Relaxed structures: In0.75Ga0.25As0.8125Sb0.1875/In0.125Al0.875As0.125Sb0.875 on InAs(001)

Each layer is strained to the substrate's lattice, and an alloy is one quasirandom cell.

A superlattice of the two layers (Al21As23Ga6In21Sb25), relaxed in r2SCAN:
96
Lattice="8.6069 0 0 0 8.6069 0 0 0 36.6956" pbc="T T T"
In 8.52 4.251 0.644
In 8.588 0.047 0.737
Ga 4.403 4.259 0.726
In 4.329 0.025 0.772
As 2.144 0.01 2.239
As 6.386 4.184 2.235
Sb 2.228 4.293 2.203
As 6.467 0.106 2.297
Ga 6.436 2.128 3.722
In 6.445 6.455 3.69
In 2.152 2.062 3.849
In 2.152 6.546 3.832
As 4.438 2.091 5.211
As 8.458 2.101 5.197
As 4.348 6.515 5.281
As 8.555 6.509 5.273
In 4.383 4.286 6.664
In 8.521 4.286 6.663
In 4.376 0.017 6.874
In 8.523 0.019 6.879
As 2.157 0.006 8.328
Sb 2.148 4.293 8.278
As 6.436 0.001 8.53
Sb 6.453 4.309 8.508
In 2.169 2.083 9.936
Ga 6.439 2.056 9.926
In 2.168 6.52 9.942
Ga 6.44 6.557 9.939
As 8.489 2.097 11.304
As 8.48 6.513 11.337
As 4.425 2.186 11.371
As 4.437 6.418 11.401
Ga 4.47 4.283 12.733
In 8.439 4.288 12.768
In 4.362 0.016 12.911
In 8.536 0.022 12.922
Sb 2.26 4.307 14.151
As 2.148 0.004 14.345
As 6.332 4.211 14.379
As 6.441 0.097 14.521
In 2.181 2.13 15.869
Ga 6.392 2.17 15.878
In 6.402 6.434 15.882
In 2.181 6.486 15.869
As 8.505 2.25 17.237
As 0 6.37 17.339
As 4.376 2.139 17.385
As 4.28 6.484 17.48
Al 8.588 4.283 18.649
In 0.037 0.036 18.738
Al 4.307 4.291 18.694
Al 4.243 0.029 18.781
Sb 2.133 4.264 20.208
Sb 6.463 4.298 20.247
As 2.231 0.036 20.255
Sb 6.374 0.013 20.35
Al 2.164 6.551 21.63
Al 2.156 2.054 21.728
Al 6.454 6.434 21.818
Al 6.463 2.179 21.851
Sb 4.276 2.148 23.34
Sb 0.062 6.472 23.274
Sb 4.25 6.46 23.28
Sb 0.037 2.137 23.374
Al 4.264 4.325 24.85
Al 0.045 4.349 24.886
Al 0.024 8.561 24.909
Al 4.281 8.586 24.867
Sb 6.431 4.416 26.382
Sb 6.435 8.491 26.398
Sb 2.182 4.333 26.473
Sb 2.174 8.58 26.482
In 6.441 2.145 28.005
Al 2.177 2.159 27.982
Al 2.267 6.45 28.08
Al 6.328 6.461 28.096
Sb 0.01 6.404 29.5
Sb 0.108 2.205 29.6
As 4.278 6.477 29.569
Sb 4.203 2.13 29.661
Al 4.283 4.433 31.014
Al 0.03 4.338 31.13
Al 4.191 8.479 31.111
In 0.126 8.572 31.252
Sb 6.428 4.332 32.594
Sb 2.195 4.352 32.655
Sb 6.327 8.573 32.678
As 2.318 8.547 32.761
Al 2.242 2.07 34.089
Al 6.402 2.164 34.143
Al 6.432 6.437 34.218
Al 2.222 6.522 34.223
Sb 0.024 2.111 35.557
Sb 0.005 6.487 35.689
Sb 4.313 2.22 35.756
Sb 4.346 6.369 35.84
